Relaxed structures: InAs0.75P0.25/InP on GaP0.25Sb0.75(110)

Each layer is strained to the substrate's lattice, and an alloy is one quasirandom cell.

Bulk InAs0.75P0.25, strained in its (110) plane (12 As, 16 In and 4 P atoms), relaxed in r2SCAN+rVV10:
32
Lattice="8.4018 0 0 0 11.882 0 0 0 8.6368" pbc="T T T"
In 4.208 0.051 1.028
In 4.205 5.99 1.032
In 8.398 5.98 1.028
In 8.396 0.013 1.072
As 6.296 4.445 1.061
As 2.106 4.454 1.058
As 2.111 10.37 1.055
As 6.291 10.369 1.055
As 4.211 1.477 3.244
As 8.391 1.485 3.245
In 2.104 3.008 3.241
As 4.207 7.391 3.247
As 8.396 7.393 3.247
In 2.107 8.925 3.243
In 6.295 8.935 3.238
In 6.297 3.046 3.287
In 0.001 0.003 5.405
In 4.201 0.041 5.447
As 2.105 4.458 5.419
P 6.294 4.458 5.422
In 4.241 5.955 5.445
As 2.111 10.368 5.422
As 6.291 10.369 5.422
In 8.36 5.945 5.45
P 4.212 1.486 7.55
In 6.261 2.99 7.514
P 4.207 7.405 7.548
P 8.395 7.404 7.548
As 8.393 1.487 7.551
In 2.143 2.951 7.554
In 2.1 8.842 7.551
In 6.302 8.853 7.557

A superlattice of the two layers (24 As, 64 In and 40 P atoms), relaxed in r2SCAN:
128
Lattice="8.4018 0 0 0 11.882 0 0 0 33.8129" pbc="T T T"
In 4.204 5.994 1.042
In 4.204 0.068 1.06
In 8.398 0.061 1.057
As 6.302 4.448 1.089
As 2.1 4.453 1.067
In 8.399 5.997 1.051
As 2.102 10.398 1.084
As 6.3 10.396 1.068
In 6.297 8.95 3.248
As 4.212 1.494 3.274
As 8.39 1.501 3.254
In 2.103 3.022 3.26
In 6.298 3.062 3.318
As 4.208 7.401 3.256
As 8.395 7.405 3.271
In 2.105 8.935 3.261
In 0.001 0.013 5.412
As 2.106 4.473 5.438
P 6.294 4.475 5.449
As 2.112 10.378 5.439
As 6.291 10.38 5.436
In 4.2 0.052 5.47
In 4.241 5.972 5.462
In 8.36 5.958 5.473
In 6.262 3.001 7.535
P 4.212 1.499 7.569
As 8.393 1.496 7.561
In 2.142 2.964 7.572
P 4.207 7.42 7.566
P 8.396 7.417 7.569
In 2.099 8.856 7.571
In 6.302 8.866 7.574
In 8.396 0.026 9.723
In 4.207 0.063 9.682
As 2.106 4.465 9.714
As 6.295 4.458 9.718
In 4.205 6.002 9.685
In 8.397 5.992 9.683
As 2.111 10.383 9.712
As 6.291 10.381 9.712
As 4.211 1.49 11.896
As 8.391 1.498 11.895
In 2.104 3.022 11.9
In 6.296 3.059 11.943
As 4.207 7.405 11.899
As 8.396 7.408 11.899
In 2.107 8.939 11.901
In 6.295 8.95 11.898
In 0.001 0.019 14.057
In 4.2 0.06 14.101
As 2.106 4.469 14.082
P 6.294 4.471 14.077
In 4.241 5.973 14.098
In 8.36 5.962 14.101
As 2.112 10.379 14.083
As 6.291 10.381 14.087
P 4.212 1.493 16.209
As 8.393 1.496 16.21
In 2.145 2.973 16.23
In 6.26 3.012 16.179
P 4.208 7.409 16.211
P 8.394 7.409 16.207
In 2.1 8.857 16.22
In 6.302 8.872 16.234
P 2.107 4.464 18.299
P 6.295 4.463 18.281
In 4.202 5.928 18.298
In 8.401 5.917 18.284
P 2.108 10.377 18.28
P 6.294 10.378 18.295
In 8.4 11.826 18.32
In 4.204 11.856 18.277
P 4.2 1.477 20.345
In 6.301 2.947 20.341
P 0.001 1.477 20.363
In 2.101 2.948 20.354
P 0.001 7.422 20.351
P 4.2 7.424 20.364
In 2.103 8.892 20.357
In 6.299 8.887 20.364
P 2.1 4.448 22.423
P 6.302 4.446 22.414
In 0 5.919 22.419
In 4.201 5.916 22.425
P 2.1 10.394 22.424
P 6.302 10.393 22.427
In 0 11.864 22.432
In 4.201 11.863 22.42
P 0 1.482 24.498
P 4.201 1.481 24.489
In 2.101 2.95 24.492
In 6.301 2.951 24.488
P 0 7.42 24.489
P 4.201 7.42 24.492
In 2.101 8.891 24.49
In 6.301 8.891 24.492
P 2.101 4.452 26.557
P 6.301 4.451 26.558
In 0 5.921 26.559
In 4.201 5.921 26.56
P 2.101 10.392 26.558
P 6.301 10.392 26.558
In 0 11.862 26.563
In 4.201 11.863 26.559
P 0 1.481 28.63
P 4.201 1.48 28.63
In 2.1 2.949 28.623
In 6.302 2.951 28.627
P 0 7.419 28.63
P 4.201 7.419 28.63
In 2.101 8.889 28.624
In 6.301 8.889 28.622
P 2.1 4.452 30.686
P 6.302 4.451 30.696
In 0 5.917 30.698
In 4.201 5.916 30.697
P 2.1 10.394 30.687
P 6.302 10.394 30.684
In 0 11.858 30.696
In 4.201 11.857 30.697
In 2.098 2.941 32.74
In 2.1 8.89 32.747
In 6.302 8.885 32.738
P 0.001 1.483 32.755
P 4.2 1.487 32.758
In 6.304 2.939 32.753
P 0.001 7.43 32.758
P 4.2 7.431 32.754
